Relaxed point defects in As4S3 (Pnma)

Each is one defect in a periodic cell, named by the atoms that it adds and removes. Nearby atoms may have rearranged, and its site needn't be the most stable one. Unless it was free, the lattice is the bulk crystal's, which may come from another functional.

One S vacancy (As32S23), loosely relaxed in r2SCAN+rVV10:
55
Lattice="-9.1476 -7.9495 0 9.1476 -7.9495 0 0 -7.9495 10.1963" pbc="T T T"
As 3.194 -10.045 0.59
As -6.032 -9.841 0.599
As 0.229 -13.73 0.671
As 0.056 -6.124 0.68
S -3.14 -12.21 0.787
S -2.92 -3.983 0.902
S 6.241 -7.637 1.054
S 0.919 -1.93 1.111
S 1.048 -9.912 1.236
S -3.4 -7.332 1.181
As -1.366 -12.459 2.109
As -1.203 -4.583 2.179
As -1.211 -14.936 2.323
As -1.527 -7.056 2.372
As 3.202 -13.189 2.589
As 3.206 -7.091 2.778
As -5.87 -12.536 2.892
As 2.944 -15.524 3.386
S 1.403 -12.532 3.821
S -3.445 -9.965 3.869
S 5.543 -9.787 3.964
S 1.494 -7.497 4.135
As -4.346 -13.909 4.315
S -7.532 -12.088 4.295
As 4.702 -14.1 4.405
As -1.286 -9.965 4.539
As -1.432 -17.894 4.557
As 1.518 -14.369 5.166
As -4.65 -9.904 5.731
As 1.512 -5.887 5.71
S 7.564 -11.806 5.808
As 4.38 -9.999 5.84
S -1.424 -11.631 6.04
S -1.412 -8.254 5.996
S -1.477 -16.408 6.245
S -5.444 -13.948 6.242
S 3.42 -13.777 6.253
As 5.858 -11.481 7.189
As -3.181 -11.148 7.315
As -3.169 -8.645 7.295
As -3.219 -16.944 7.52
As 1.238 -18.978 7.933
As 1.41 -11.172 7.916
As 1.366 -8.658 7.916
As 1.438 -16.483 8.066
S -0.971 -21.894 9.011
S -1.229 -14.038 9.064
S 2.932 -19.599 9.222
S -6.12 -16.106 9.306
S 3.104 -11.542 9.309
S 3.209 -16.235 9.381
As -0.187 -9.936 9.387
As -0.145 -17.691 9.567
As 6.011 -14.013 9.636
As -3.339 -13.689 9.759

One S vacancy (As32S23, charge -2), relaxed in r2SCAN+rVV10:
55
Lattice="-9.1476 -7.9495 0 9.1476 -7.9495 0 0 -7.9495 10.1963" pbc="T T T"
As 3.282 -10.086 0.517
As 0.225 -5.959 0.594
As 0.137 -13.554 0.653
S -2.992 -7.684 0.791
S -3.012 -4.296 0.874
S -3.265 -12.228 0.967
As -6.019 -9.286 1.072
S 6.321 -7.653 1.056
S 1.161 -9.909 1.214
S 0.942 -2.029 1.191
As -1.282 -7.244 2.129
As -1.416 -12.436 2.243
As -1.277 -4.75 2.169
As -1.117 -14.924 2.306
As 2.886 -13.575 2.49
As 3.287 -6.938 2.721
As -5.871 -12.376 2.915
As 2.453 -15.853 3.186
S 1.276 -12.524 3.908
S -3.385 -9.97 3.945
S 5.557 -9.716 4.007
As 4.325 -14.59 4.14
S 1.613 -7.46 4.089
As -4.301 -13.754 4.288
S -7.533 -12.06 4.361
As -1.224 -10.009 4.611
As -1.436 -17.907 4.673
As 1.039 -14.025 5.534
S 7.496 -11.969 5.646
As 1.58 -5.903 5.725
As 4.312 -10.173 5.802
As -4.597 -9.728 5.791
S -1.302 -8.16 5.898
S 3.18 -13.989 6.127
S -5.361 -13.929 6.226
S -1.425 -11.533 6.249
S -1.58 -16.64 6.526
As 5.691 -11.845 7.002
As -3.069 -8.388 7.224
As -3.163 -10.874 7.473
As -3.368 -17.403 7.701
As 1.694 -10.873 7.778
As 1.231 -19.019 7.944
As 1.465 -16.52 7.986
As 1.344 -8.383 8.129
S -0.968 -13.863 8.924
S -1.124 -21.681 9.02
S 3.457 -11.223 9.001
S 2.955 -19.663 9.186
S 3.284 -16.313 9.263
As -0.019 -10.011 9.392
As -3.125 -13.908 9.548
As -0.082 -17.688 9.572
S -6.31 -15.663 9.645
As 5.899 -13.956 9.737

One S vacancy (As32S23, charge -1, atomic moments summing to 0.5 μB), loosely relaxed in r2SCAN+rVV10:
55
Lattice="-9.1476 -7.9495 0 9.1476 -7.9495 0 0 -7.9495 10.1963" pbc="T T T"
As 3.256 -10.068 0.573
As 0.191 -13.579 0.714
As -6.062 -9.681 0.7
As 0.206 -5.95 0.653
S -3.055 -7.606 0.817
S -3.006 -4.221 0.815
S -3.227 -12.241 0.872
S 6.325 -7.656 1.105
S 0.878 -1.918 1.146
S 1.113 -9.872 1.202
As -1.42 -12.395 2.195
As -1.353 -7.185 2.173
As -1.315 -4.69 2.164
As -1.142 -14.865 2.373
As 3.014 -13.653 2.627
As 3.251 -6.947 2.735
As -5.85 -12.394 2.914
As 2.603 -15.811 3.646
S 1.227 -12.572 3.817
S -3.431 -9.879 3.907
S 5.529 -9.787 3.95
S 1.546 -7.44 4.075
As -4.318 -13.788 4.306
S -7.525 -12.028 4.327
As 4.411 -14.411 4.489
As -1.254 -9.978 4.522
As -1.457 -17.917 4.569
As 1.145 -14.148 5.424
S 7.522 -11.886 5.735
As 1.533 -5.867 5.688
As 4.342 -10.086 5.799
As -4.597 -9.822 5.797
S -1.412 -11.619 6.049
S -1.308 -8.244 5.963
S -5.418 -13.923 6.225
S -1.528 -16.506 6.325
S 3.138 -13.671 6.33
As 5.794 -11.629 7.102
As -3.052 -8.572 7.299
As -3.127 -11.072 7.358
As -3.281 -17.118 7.556
As 1.481 -10.924 7.872
As 1.293 -19.052 7.971
As 1.523 -16.554 7.983
As 1.327 -8.417 8.036
S -0.935 -13.87 8.95
S -1.019 -21.777 9.053
S 2.989 -19.671 9.262
S 3.3 -16.31 9.299
S 3.167 -11.298 9.275
As -0.179 -9.849 9.396
As -0.077 -17.688 9.532
S -6.221 -15.873 9.5
As -3.111 -13.867 9.528
As 5.987 -14.028 9.712

One S vacancy (As32S23, charge +1, atomic moments summing to 0.5 μB), loosely relaxed in r2SCAN+rVV10:
55
Lattice="-9.1476 -7.9495 0 9.1476 -7.9495 0 0 -7.9495 10.1963" pbc="T T T"
As 0.175 -13.843 0.646
As -6.093 -9.97 0.605
As 3.175 -9.8 0.603
As 0.068 -6.042 0.744
S -3.102 -12.177 0.826
S 6.111 -7.616 0.965
S -3.272 -7.468 1.141
S -3.055 -4.096 1.05
S 0.87 -1.943 1.139
S 1.018 -9.897 1.248
As -1.364 -12.558 2.146
As -1.311 -15.045 2.256
As -1.242 -4.592 2.284
As -1.422 -7.1 2.449
As 3.276 -12.757 2.628
As -5.156 -7.198 2.717
As -5.92 -12.584 2.904
As 3.127 -7.135 2.859
S 1.417 -13.331 3.8
S -3.63 -9.97 3.937
S 5.576 -9.793 3.952
As 5.03 -13.492 4.247
S -7.638 -12.116 4.236
S 1.363 -7.519 4.165
As -4.463 -13.925 4.42
As -1.44 -9.945 4.521
As -1.407 -17.778 4.595
As 2.118 -15.061 5.069
As 1.345 -5.868 5.704
As 4.387 -9.823 5.826
S -1.468 -11.689 5.933
As -4.757 -10.056 5.851
S -1.506 -16.117 6.099
S 3.85 -14.069 6.072
S 7.611 -11.54 6.053
S -1.563 -8.308 6.062
S -5.635 -13.926 6.311
As -3.176 -11.326 7.3
As -3.257 -16.566 7.399
As 5.864 -11.127 7.363
As -3.245 -8.829 7.411
As 1.339 -8.747 7.897
As 1.319 -18.992 7.985
As 1.297 -11.259 7.959
As 1.242 -16.482 8.07
S -1.026 -21.876 8.976
S -1.215 -14.013 9.11
S 3.087 -19.409 9.271
S -6.113 -16.264 9.275
S 2.985 -16.023 9.37
S 2.963 -11.698 9.362
As -0.241 -9.927 9.413
As -0.204 -17.843 9.593
As 5.963 -13.932 9.603
As -3.333 -13.68 9.742

One S vacancy (As32S23, charge +2), loosely relaxed in r2SCAN+rVV10:
55
Lattice="-9.1476 -7.9495 0 9.1476 -7.9495 0 0 -7.9495 10.1963" pbc="T T T"
As 2.95 -10.303 0.036
As -3.686 -5.358 0.028
As -0.285 -6.417 0.275
As -5.847 -9.731 0.683
S 0.859 -10.048 0.808
As 0.54 -13.657 0.898
S 6.792 -7.953 1.162
S -2.917 -12.532 1.274
S 1.169 -2.171 1.288
S -2.671 -3.864 1.371
S -3.694 -7.103 1.478
As -0.855 -4.882 2.143
As -1.59 -7.265 2.233
As 3.395 -6.759 2.198
As -0.677 -15.195 2.432
As -1.087 -12.727 2.537
As 3.314 -12.899 2.923
As -5.63 -12.379 3.063
S 1.668 -7.579 3.371
S 4.825 -9.746 3.847
S -3.391 -9.859 3.929
As 2.694 -15.05 3.989
As -4.114 -14.119 3.996
As 7.047 -9.973 4.308
S 1.937 -11.767 4.364
As 4.941 -14.061 4.46
S -7.292 -12.325 4.558
As -1.243 -9.898 4.631
As 1.56 -6.439 5.296
S 7.11 -12.029 5.358
As 3.711 -9.304 5.698
S -5.295 -14.754 5.821
As 1.813 -13.479 5.772
As -4.632 -9.824 5.769
S -1.98 -16.673 6.145
S -1.419 -11.553 6.14
S -1.377 -8.179 6.078
S 4.128 -13.389 6.515
As 5.977 -11.932 7.244
As -3.16 -8.58 7.347
As -3.208 -11.085 7.377
As 0.802 -18.904 7.463
As -3.661 -17.423 7.458
As 1.195 -16.454 7.703
As 1.6 -11.058 8.008
As 1.236 -8.571 8.204
S 2.519 -19.732 8.585
S 3.018 -16.394 8.96
S -1.905 -13.941 9.012
As -0.413 -17.632 9.23
S -0.703 -21.729 9.257
S 3.409 -11.353 9.282
S -6.219 -15.93 9.523
As -0.055 -10.158 9.63
As 6.35 -14.208 9.95

One interstitial H atom (As32HS24, charge +1), loosely relaxed in r2SCAN+rVV10:
57
Lattice="-9.1478 -7.9493 0 9.1478 -7.9493 0 0 -7.9493 10.1966" pbc="T T T"
As -5.993 -9.966 0.64
As 3.118 -9.849 0.57
As 0.155 -5.945 0.74
As 0.193 -13.981 0.768
S 6.083 -7.689 0.795
S -3.031 -12.252 0.935
S -3.064 -7.679 0.968
S -3.123 -4.313 0.993
S 0.934 -9.961 1.119
S 0.979 -1.999 1.218
As -1.393 -15.272 2.197
As -1.37 -12.78 2.298
As -1.312 -7.239 2.275
As -1.356 -4.727 2.298
As 3.227 -15.004 2.748
As 3.574 -12.51 2.837
As -5.967 -12.67 2.89
As 3.225 -7.22 2.871
S -3.595 -9.967 3.921
S 5.54 -9.844 3.968
S 1.449 -15.327 4.091
S -7.699 -12.272 4.222
S 1.516 -7.694 4.209
As 4.89 -14.042 4.311
S 1.758 -12.077 4.27
As -4.423 -13.903 4.407
As -1.418 -17.918 4.534
As -1.415 -9.928 4.505
H 2.44 -11.216 5.079
As 1.394 -6.013 5.708
As 1.609 -13.914 5.808
As -4.724 -10.066 5.829
S -1.435 -11.659 5.944
As 4.428 -9.798 5.885
S -1.425 -16.229 6.025
S 7.575 -11.661 6.009
S -1.538 -8.287 6.044
S 3.794 -13.974 6.252
S -5.579 -13.934 6.303
As -3.157 -11.318 7.307
As -3.127 -16.597 7.404
As 5.905 -11.149 7.377
As -3.227 -8.817 7.386
As 1.394 -19.015 7.863
As 1.326 -16.51 7.972
As 1.345 -11.223 8.037
As 1.347 -8.715 7.984
S -0.906 -21.823 9.044
S -1.048 -13.885 9.068
S 3.109 -19.435 9.211
S -6.076 -16.247 9.321
As -0.195 -17.869 9.41
S 2.996 -16.05 9.357
S 3.058 -11.674 9.372
As -0.184 -9.936 9.524
As 6.055 -13.888 9.573
As -3.214 -13.947 9.672

One interstitial H atom (As32HS24, charge -1), loosely relaxed in r2SCAN+rVV10:
57
Lattice="-9.1478 -7.9493 0 9.1478 -7.9493 0 0 -7.9493 10.1966" pbc="T T T"
S 6.461 -7.78 0.504
S -2.893 -12.303 0.64
As -6.061 -9.988 0.59
As 3.14 -9.735 0.641
S -3.279 -7.659 0.786
As 0.407 -13.849 0.854
As 0.103 -6.229 0.895
S -3.002 -4.283 0.987
S 0.886 -2.066 1.098
S 0.961 -9.943 1.158
H 4.729 -6.311 1.959
As -1.242 -15.224 2.105
As -1.369 -12.722 2.196
As -1.594 -7.408 2.28
As -1.393 -4.919 2.396
As 3.437 -6.845 2.649
As 3.293 -12.745 2.848
As 3.283 -15.255 2.901
As -5.926 -12.375 3.055
S 5.489 -9.872 3.836
S -3.489 -10.028 3.921
S 0.81 -7.377 4.03
S 1.567 -12.286 4.172
S 1.568 -15.657 4.258
S -7.731 -11.938 4.266
As 4.815 -13.968 4.399
As -1.489 -17.843 4.455
As -4.601 -13.804 4.62
As -1.341 -9.787 4.603
As 0.966 -5.846 5.547
As 1.477 -13.935 5.705
As 4.315 -9.718 5.712
As -4.721 -10.255 5.753
S -1.539 -16.075 5.851
S -1.305 -11.565 6.012
S 7.51 -11.483 6.049
S -1.713 -8.203 6.163
S -6.012 -14.039 6.327
S 3.667 -13.924 6.293
As -3.287 -16.384 7.185
As -3.11 -11.389 7.291
As 5.785 -10.932 7.331
As -3.409 -8.918 7.394
As 1.332 -8.948 7.809
As 1.512 -19.002 7.888
As 1.333 -16.509 7.995
As 1.414 -11.449 8.004
S -0.479 -21.795 9.021
S -0.965 -13.974 9.131
S -6.146 -16.35 9.174
S 3.219 -19.331 9.277
As 6.438 -13.954 9.311
As -0.132 -17.923 9.42
S 2.948 -15.954 9.411
S 3.081 -11.788 9.434
As -0.203 -10.153 9.367
As -3.168 -13.848 9.602

One interstitial H atom (As32HS24, atomic moments summing to 0.6 μB), loosely relaxed in r2SCAN+rVV10:
57
Lattice="-9.1478 -7.9493 0 9.1478 -7.9493 0 0 -7.9493 10.1966" pbc="T T T"
As 3.154 -9.982 0.634
As -6.093 -9.903 0.609
S -2.908 -7.766 0.711
As 0.147 -13.797 0.76
S -3.138 -12.173 0.765
As 0.225 -5.901 0.755
S -3.094 -4.356 0.841
S 6.096 -7.607 0.952
S 0.859 -1.947 1.114
S 0.978 -9.97 1.211
As -1.451 -12.502 2.172
As -1.309 -7.268 2.167
As -1.424 -4.768 2.241
As -1.396 -14.993 2.312
As -5.495 -7.146 2.72
As 3.128 -12.743 2.799
As -5.919 -12.651 2.863
As 3.195 -7.204 2.878
S -3.603 -9.958 3.923
S 5.555 -9.911 3.879
S 1.227 -12.538 4.092
S -7.623 -12.183 4.209
S 1.476 -7.602 4.226
S 1.425 -15.902 4.311
As -4.405 -13.918 4.388
As 4.744 -13.721 4.369
As -1.425 -17.892 4.506
As -1.419 -9.911 4.511
H 2.14 -16.705 5.124
As 1.372 -14.059 5.724
As 4.366 -9.977 5.749
As 1.421 -5.912 5.712
As -4.733 -9.969 5.828
S 7.61 -11.666 5.951
S -1.478 -11.586 6.017
S -1.542 -8.203 5.973
S -1.522 -16.256 6.055
S -5.544 -13.891 6.291
S 3.515 -13.924 6.316
As -3.279 -16.717 7.33
As 5.867 -11.269 7.267
As -3.242 -8.656 7.325
As -3.188 -11.161 7.364
As 1.357 -11.161 7.911
As 1.352 -8.653 7.917
As 1.344 -19.117 7.974
As 1.349 -16.611 8.04
S -0.962 -21.88 9.038
S -0.855 -13.837 9.011
S 3.055 -19.592 9.308
S -6.134 -16.158 9.319
S 3.024 -11.594 9.313
S 3.078 -16.212 9.375
As -0.225 -9.909 9.376
As -0.183 -17.896 9.514
As -3.051 -13.96 9.503
As 5.997 -13.941 9.567

One interstitial F atom (As32FS24, charge -1), loosely relaxed in r2SCAN+rVV10:
57
Lattice="-9.1478 -7.9493 0 9.1478 -7.9493 0 0 -7.9493 10.1966" pbc="T T T"
As -6.03 -10.142 0.512
As 3.114 -9.73 0.512
As 0.407 -13.916 0.595
As 0.192 -5.961 0.577
S -3.052 -7.655 0.843
S -3.052 -4.272 0.841
F 4.019 -5.97 1.025
S 0.956 -9.912 1.133
S 0.958 -2.012 1.129
S -2.768 -12.193 1.186
S 6.383 -7.694 1.186
As -1.304 -7.209 2.146
As -1.301 -4.707 2.144
As -0.929 -15.158 2.305
As -0.93 -12.674 2.305
As 2.768 -7.2 2.701
As 2.771 -4.736 2.697
As 3.307 -15.165 2.876
As 3.304 -12.656 2.883
As -4.61 -13.918 3.938
S 5.395 -9.98 3.986
S -3.759 -9.897 3.989
As 4.998 -13.912 4.212
S 1.78 -15.606 4.424
S -7.814 -12.19 4.367
S 1.776 -12.216 4.43
S 1.328 -7.69 4.37
As -1.549 -17.877 4.482
As -1.554 -9.954 4.48
S -1.609 -16.077 5.828
S -1.612 -11.754 5.825
As 1.466 -5.964 5.801
As 1.872 -13.914 5.907
As -4.82 -10.018 5.933
As 4.331 -9.85 5.928
S -5.429 -13.915 6.027
S 7.588 -11.501 6.105
S -1.559 -8.381 6.106
S 4.105 -13.913 6.24
As -3.243 -16.442 7.283
As -3.245 -11.381 7.28
As 5.921 -10.988 7.479
As -3.224 -8.887 7.484
As 1.173 -16.73 7.868
As 1.173 -11.105 7.871
As 1.368 -19.214 7.964
As 1.372 -8.621 7.964
S -1.042 -13.913 8.922
S -1.026 -21.866 9.109
S 2.844 -16.067 9.161
S 2.847 -11.758 9.165
S 3.14 -19.44 9.29
S -6.004 -16.332 9.289
As -0.23 -18.03 9.464
As -0.231 -9.8 9.461
As -3.206 -13.914 9.552
As 5.967 -13.919 9.981

One interstitial F atom (As32FS24, charge +1), loosely relaxed in r2SCAN+rVV10:
57
Lattice="-9.1478 -7.9493 0 9.1478 -7.9493 0 0 -7.9493 10.1966" pbc="T T T"
As 0.039 -5.98 0.62
As 2.947 -9.994 0.676
As -6.352 -9.704 0.729
S 6.493 -7.865 0.71
S -2.83 -12.289 0.78
S -3.179 -7.713 0.763
As 0.454 -13.907 0.927
S -3.215 -4.315 0.858
S 0.434 -1.858 1
S 0.702 -10.066 1.05
As -0.845 -15.787 1.988
As -1.463 -7.281 2.108
As -1.117 -12.392 2.201
As -1.488 -4.776 2.178
As 3.365 -15.111 2.928
As 3.246 -12.616 2.924
As 3.475 -7.16 2.948
As -5.715 -12.62 3.003
F -1.667 -13.834 3.225
S -3.455 -9.948 3.839
S 5.654 -9.958 3.865
S 1.542 -7.65 3.925
S -7.658 -12.23 4.003
S 1.611 -15.65 4.188
S 1.455 -12.239 4.193
As 4.768 -13.792 4.507
As -1.382 -18.101 4.625
As -1.369 -9.648 4.638
As -4.476 -13.888 4.773
As 1.159 -6.004 5.41
As -4.776 -10.144 5.614
As 1.359 -13.948 5.655
As 4.38 -9.798 5.674
S -1.404 -16.357 6.045
S 7.405 -11.777 6.142
S -1.356 -11.373 6.091
S -1.841 -8.016 6.116
S 3.516 -13.866 6.34
S -5.975 -13.94 6.409
As 5.56 -16.681 7.288
As -3.242 -16.588 7.268
As -3.244 -11.211 7.268
As 5.668 -11.12 7.353
As 1.301 -8.966 7.725
As 1.392 -18.846 7.767
As 1.386 -16.362 8.08
As 1.367 -11.431 8.126
S -1.141 -13.889 8.934
S -0.474 -21.842 9.113
As -0.44 -10.07 9.134
S 2.986 -19.449 9.197
S -6.374 -16.196 9.237
As -0.279 -17.769 9.266
As 6.48 -14.007 9.494
As -3.31 -13.925 9.532
S 2.957 -16.077 9.629
S 2.874 -11.607 9.773

One interstitial F atom (As32FS24, atomic moments summing to 0.5 μB), loosely relaxed in r2SCAN+rVV10:
57
Lattice="-9.1478 -7.9493 0 9.1478 -7.9493 0 0 -7.9493 10.1966" pbc="T T T"
As -5.898 -9.574 0.442
As 3.112 -9.989 0.566
As 0.19 -5.757 0.591
As 0.189 -13.858 0.785
S -3.173 -4.313 0.786
S -3.103 -12.249 0.943
S 6.139 -7.691 0.941
S -2.892 -7.679 0.986
S 0.923 -10.015 1.112
S 1.112 -1.893 1.134
As -1.399 -4.544 2.099
As -1.188 -7.023 2.245
As -1.313 -15.146 2.295
As -1.375 -12.638 2.295
As -6.091 -12.65 2.656
As 3.272 -15.196 2.915
As 3.175 -12.697 2.85
F -5.822 -10.873 2.977
As 3.378 -7.665 2.994
S -3.379 -9.962 3.898
S 5.533 -10.007 3.94
S 1.25 -4.73 3.995
As -4.472 -13.818 4.146
S 1.561 -15.664 4.247
S 1.444 -12.286 4.181
As 4.748 -13.854 4.404
As -1.416 -17.814 4.491
S 1.823 -8.097 4.474
As -1.269 -9.727 4.584
As 1.407 -13.951 5.695
As -4.645 -9.993 5.728
As 1.533 -6.184 5.688
S 7.79 -11.605 5.916
As 4.424 -10.169 5.863
S -1.612 -16.183 6.03
S -1.598 -7.99 5.981
S -5.451 -13.755 6.141
S -1.274 -11.36 6.142
S 3.583 -13.86 6.296
As 6.08 -11.334 7.308
As -3.317 -8.554 7.27
As -3.262 -16.791 7.387
As -3.095 -11.042 7.378
As 1.384 -19.147 7.865
As 1.34 -16.639 7.94
As 1.142 -8.737 7.86
As 1.487 -11.211 7.959
S -1.024 -13.919 8.94
S -0.957 -21.856 9.082
S -6.311 -15.946 9.086
S 3.076 -19.591 9.233
S 3.309 -11.345 9.232
S 3.022 -16.202 9.325
As -0.195 -17.957 9.395
As -0.127 -10.1 9.513
As -3.169 -14.039 9.6
As 6.01 -13.945 9.651

One interstitial N atom (As32NS24, charge -1), loosely relaxed in r2SCAN+rVV10:
57
Lattice="-9.1478 -7.9493 0 9.1478 -7.9493 0 0 -7.9493 10.1966" pbc="T T T"
As 3.156 -10.077 0.55
As -5.991 -9.803 0.542
As 0.645 -5.967 0.459
As 0.174 -13.909 0.748
S -3.066 -12.21 0.879
S 6.081 -7.657 0.876
S -2.787 -7.65 0.979
S -2.793 -4.253 0.97
S 0.979 -1.817 1.136
S 0.982 -10.107 1.156
N 2.095 -5.961 1.97
As -0.9 -7.199 2.072
As -0.908 -4.73 2.054
As -1.376 -15.158 2.245
As -1.374 -12.658 2.247
As 3.344 -12.664 2.777
As -6.357 -12.402 2.777
As 2.794 -7.468 2.776
As -5.804 -7.216 2.781
As -4.601 -13.909 3.82
S 5.437 -9.861 3.948
S -3.715 -10.012 3.954
S 1.615 -15.601 4.115
S 1.615 -12.228 4.111
As 4.885 -13.912 4.282
As -1.51 -17.991 4.458
As -1.511 -9.838 4.455
S -7.643 -12.105 4.617
S 1.507 -7.769 4.614
As 1.539 -13.912 5.602
S 7.48 -11.755 5.91
As -4.787 -10.034 5.899
As 4.369 -9.826 5.896
S -1.662 -8.123 5.905
S -1.413 -16.333 5.975
As -7.414 -13.913 5.959
S -5.154 -13.91 5.958
S -1.415 -11.492 5.977
S 3.724 -13.908 6.181
As 5.855 -11.219 7.319
As -3.29 -8.645 7.316
As -3.11 -16.665 7.376
As -3.113 -11.148 7.374
As 1.291 -19.045 7.855
As 1.288 -8.774 7.852
As 1.32 -16.545 8.024
As 1.319 -11.272 8.036
S -1.131 -13.909 8.715
S -0.956 -21.858 9.036
S 3.009 -19.616 9.146
S -6.134 -16.164 9.137
S 3.064 -16.242 9.373
S 3.068 -11.595 9.376
As -0.194 -17.88 9.483
As -0.211 -9.931 9.471
As -3.078 -13.904 9.648
As 6.011 -13.907 9.592

One interstitial N atom (As32NS24, charge +1), loosely relaxed in r2SCAN+rVV10:
57
Lattice="-9.1478 -7.9493 0 9.1478 -7.9493 0 0 -7.9493 10.1966" pbc="T T T"
As 0.615 -6.099 0.504
As 0.145 -14.154 0.648
As -5.946 -10.079 0.557
As 2.892 -9.587 0.663
S 5.897 -7.547 0.845
S -2.896 -12.13 0.902
S 0.465 -9.318 0.944
S -3.051 -7.76 0.956
S -2.598 -4.394 1.109
S 1.02 -2.151 1.144
N 0.125 -7.772 1.38
As -1.479 -15.26 2.167
As -1.22 -12.77 2.217
As -0.884 -5.113 2.309
As -1.424 -7.572 2.496
As 3.171 -15.153 2.768
As 3.447 -12.66 2.822
As 3.054 -7.017 2.912
As -5.773 -12.491 3.059
S 5.517 -9.948 3.834
S 1.384 -15.406 4.059
S 1.755 -12.048 4.121
S -3.612 -9.931 4.063
As 4.782 -14.088 4.349
S 1.374 -7.343 4.327
As -1.44 -17.93 4.386
As -4.339 -14.019 4.4
S -7.343 -11.933 4.524
As -1.456 -10.253 4.66
As 1.45 -13.743 5.577
As 4.398 -9.926 5.748
S -1.487 -16.227 5.86
As -7.57 -13.706 5.903
S 7.634 -11.652 5.899
As -4.738 -9.769 5.967
S -1.794 -11.923 6.127
S -1.288 -8.569 6.149
S 3.602 -13.988 6.224
S -5.383 -14 6.364
As -3.191 -16.632 7.233
As 5.926 -11.197 7.25
As -3.407 -11.226 7.489
As -3.05 -8.752 7.485
As 1.424 -16.762 7.641
As 1.339 -11.075 7.846
As 1.437 -8.585 8.029
As 1.17 -19.187 8.147
S -1.022 -21.921 8.965
As -0.451 -17.572 9.046
S -0.791 -13.976 8.976
S 3.015 -16.164 9.122
S 3.047 -11.658 9.145
S -5.977 -16.243 9.387
As -0.141 -9.888 9.46
As 5.969 -13.78 9.584
As -2.934 -13.928 9.742
S 2.628 -19.485 9.849

One interstitial N atom (As32NS24, atomic moments summing to 0.6 μB), relaxed in r2SCAN+rVV10:
57
Lattice="-9.1478 -7.9493 0 9.1478 -7.9493 0 0 -7.9493 10.1966" pbc="T T T"
As 3.067 -9.99 0.594
As -6.09 -9.883 0.588
As 0.2 -5.964 0.62
S -3.044 -7.655 0.772
S -3.046 -4.271 0.774
As 0.208 -13.912 0.895
S -3.03 -12.216 1.093
S 0.882 -10 1.149
S 6.117 -7.665 1.098
S 0.872 -1.927 1.142
As -1.339 -7.216 2.129
As -1.34 -4.713 2.13
As -1.31 -15.159 2.429
As -1.307 -12.658 2.426
As 3.23 -12.662 2.643
As -5.91 -7.211 2.637
As -5.984 -12.662 2.862
As 3.171 -7.223 2.859
S 5.448 -9.968 3.937
S -3.714 -9.91 3.944
As 4.838 -13.909 4.058
S 1.69 -15.629 4.178
S -7.707 -12.227 4.196
S 1.68 -12.21 4.187
S 1.448 -7.646 4.197
As -4.458 -13.914 4.381
As -1.513 -17.994 4.51
As -1.525 -9.826 4.509
As 1.892 -13.923 5.641
N 3.786 -13.916 5.622
As 1.36 -5.962 5.689
As -4.821 -9.966 5.867
As 4.338 -9.912 5.858
S -1.52 -16.287 5.981
S 7.498 -11.728 5.99
S -1.525 -11.531 5.984
S -1.659 -8.137 5.983
S -5.605 -13.909 6.279
S 4.532 -13.924 7.092
As -3.226 -16.657 7.353
As 5.804 -16.569 7.365
As -3.228 -11.163 7.359
As 5.815 -11.243 7.371
As 1.296 -19.127 7.916
As 1.295 -8.708 7.9
As 1.305 -16.625 7.964
As 1.309 -11.21 7.956
S -0.94 -13.911 8.912
S -0.95 -21.868 9.203
S 2.993 -19.603 9.267
S -6.162 -16.173 9.256
S 3.004 -16.222 9.344
S 3.004 -11.605 9.341
As -0.25 -17.909 9.436
As -0.248 -9.925 9.423
As -3.121 -13.911 9.479
As 6.038 -13.918 9.83

One interstitial N atom (As32NS24, charge -3), loosely relaxed in r2SCAN+rVV10:
57
Lattice="-9.1478 -7.9493 0 9.1478 -7.9493 0 0 -7.9493 10.1966" pbc="T T T"
As -0.238 -1.42 0.054
As 0.086 -5.568 0.434
As 0.442 -14.125 0.523
As 3.124 -9.805 0.507
S -2.672 -12.287 0.564
As -5.714 -10.177 0.586
N -0.598 -15.648 0.802
S -3.287 -4.255 0.806
S 0.92 -10.011 1.015
S -2.988 -7.623 1.076
S 5.341 -7.482 1.435
S -7.739 -10.099 1.508
As -1.439 -4.45 2.031
As -1.179 -12.957 2.071
As -1.169 -6.938 2.168
As -1.788 -15.435 2.3
As 3.155 -5.556 2.533
As 3.06 -14.989 2.764
As 3.237 -12.49 2.844
As 3.259 -7.956 3.214
S 1.36 -4.807 3.712
S -3.745 -9.935 3.862
S 5.6 -10.153 4.082
S 1.401 -15.307 4.188
As 4.759 -13.888 4.227
S 1.674 -11.929 4.313
As -4.523 -14.237 4.42
As -1.554 -9.877 4.405
As -1.359 -17.886 4.62
S 1.42 -8.087 4.624
As 1.193 -6.093 5.569
As 1.544 -13.637 5.773
S -1.531 -11.654 5.788
As -4.847 -10.097 5.777
S -1.5 -16.019 5.868
As 4.488 -9.973 6
S -1.688 -8.282 6.009
S -5.795 -13.779 6.215
S 3.765 -13.846 6.202
S -1.393 -19.423 6.257
As -3.233 -11.371 7.181
As -3.2 -16.404 7.265
As -3.34 -8.867 7.365
As -3.116 -19.015 7.673
As 1.395 -18.8 7.698
As 1.315 -16.296 7.969
As 1.267 -11.45 8.269
As 1.21 -8.958 8.264
S -0.388 -21.435 8.71
S -1.265 -13.894 8.899
S 3.129 -19.284 9.026
As 6.557 -13.746 9.024
S 3.241 -11.797 9.23
As -0.194 -17.779 9.298
S -6.027 -16.42 9.284
S 2.973 -15.915 9.401
As -3.365 -14.025 9.667
